Relaxed surfaces of TlDyS2 (R-3m)

Miller indices refer to the conventional cell with roughly a = 4.0 Å, c = 22.5 Å. A slab's termination, or an adsorbate's site, needn't be the most stable one. Unless it was free, the lattice is the bulk crystal's, which may come from another functional.

A (0001) slab (4 Dy, 8 S and 4 Tl atoms), relaxed in r2SCAN+rVV10:
16
Lattice="3.9829 0 0 0 6.8986 0 0 0 30.2565" pbc="T T F"
Tl 0 0.108 8.048
S 0 2.266 9.94
S 1.991 5.79 9.873
Dy 1.991 1.163 11.427
Dy 0 4.579 11.361
S 1.991 3.485 12.869
S 0 6.86 12.9
Tl 1.991 5.742 15.086
Tl 0 2.306 15.171
S 1.991 1.188 17.356
S 0 4.564 17.387
Dy 0 6.885 18.83
Dy 1.991 3.47 18.895
S 1.991 5.782 20.317
S 0 2.258 20.384
Tl 1.991 1.042 22.208

A (0001) slab (2 Dy, 4 S and 2 Tl atoms), relaxed in r2SCAN+rVV10 with the first 3 atoms held:
8
Lattice="3.9829 0 0 -1.9915 3.4493 0 0 0 28.018" pbc="T T F"
Dy 1.991 1.15 11.399
S 0 0 12.89
Tl 0 2.3 15.128
Tl 0 0 7.785
S 0 2.3 9.795
S 1.991 1.15 17.01
Dy 0 0 18.698
S 0 2.3 19.969
